Relaxed structures: Pnma NiGe(001) on Fm-3m ZrO2(110)

1 cell of NiGe(001) on 1 of ZrO2(110), with [010] along [1-10]; the film is strained by +4.9% and −4.4% in the plane and +0.3% along its normal. The learned potential PET-MAD placed the film on the substrate, for up to three pairs of terminations. DFT then relaxed up to 6 Å on each side of the interface, with the rest of the substrate held and the rest of the film rigid, and the same atoms of each slab alone.

The interface (8 Ge, 8 Ni, 22 O and 11 Zr atoms), relaxed in r2SCAN+rVV10:
49
Lattice="3.5926 0 0 0 5.0807 0 0 0 43.2" pbc="T T F"
O 1.797 1.227 6.55
O 1.796 3.863 6.549
Zr 0.001 5.079 6.813
Zr 1.798 2.539 8.204
O 0.001 1.272 8.386
O 0.002 3.796 8.385
O 1.797 1.271 10.18
O 1.797 3.819 10.18
Zr 0 0 10.253
O 0 1.27 11.969
Zr 1.796 2.54 11.969
O 0 3.811 11.969
Zr 0 0 13.765
O 1.796 1.27 13.765
O 1.796 3.811 13.765
O 0 1.27 15.561
Zr 1.796 2.54 15.561
O 0 3.811 15.561
Zr 0 0 17.358
O 1.796 1.27 17.358
O 1.796 3.811 17.358
O 0 1.27 19.154
Zr 1.796 2.54 19.154
O 0 3.811 19.154
O 1.796 1.096 20.946
Zr 0 5.059 20.926
O 1.796 3.64 20.963
O 0 1.45 22.714
Zr 1.796 2.537 22.802
O 0 3.979 22.779
O 1.796 1.077 24.415
Zr 0 0.077 24.463
O 1.797 3.661 24.621
Ge 1.797 3.113 26.434
Ni 0.001 1.758 27.105
Ni 0.001 4.291 27.353
Ge 1.797 0.616 28.067
Ge 0.002 2.787 29.259
Ni 1.798 4.221 29.893
Ni 1.798 1.677 30.368
Ge 0.002 0.168 31.057
Ge 1.799 3.228 32.137
Ni 0.003 1.731 32.771
Ni 0.002 4.25 33.345
Ge 1.798 0.652 33.893
Ge 0.002 2.689 35.106
Ni 1.799 4.153 35.621
Ni 1.798 1.564 36.094
Ge 0.004 0.153 36.639

The strained slab of Pnma NiGe(001) alone (8 Ge and 8 Ni atoms), relaxed in r2SCAN+rVV10:
16
Lattice="3.5926 0 0 0 5.0807 0 0 0 24" pbc="T T F"
Ge 1.805 3.314 6.932
Ni 0.009 1.868 7.535
Ni 0.009 4.338 8.018
Ge 1.805 0.738 8.48
Ge 0.009 2.765 9.713
Ni 1.805 4.258 10.263
Ni 1.805 1.692 10.824
Ge 0.009 0.181 11.458
Ge 1.805 3.267 12.537
Ni 0.009 1.77 13.171
Ni 0.008 4.289 13.745
Ge 1.804 0.69 14.293
Ge 0.008 2.727 15.506
Ni 1.805 4.191 16.021
Ni 1.804 1.602 16.494
Ge 0.01 0.191 17.039
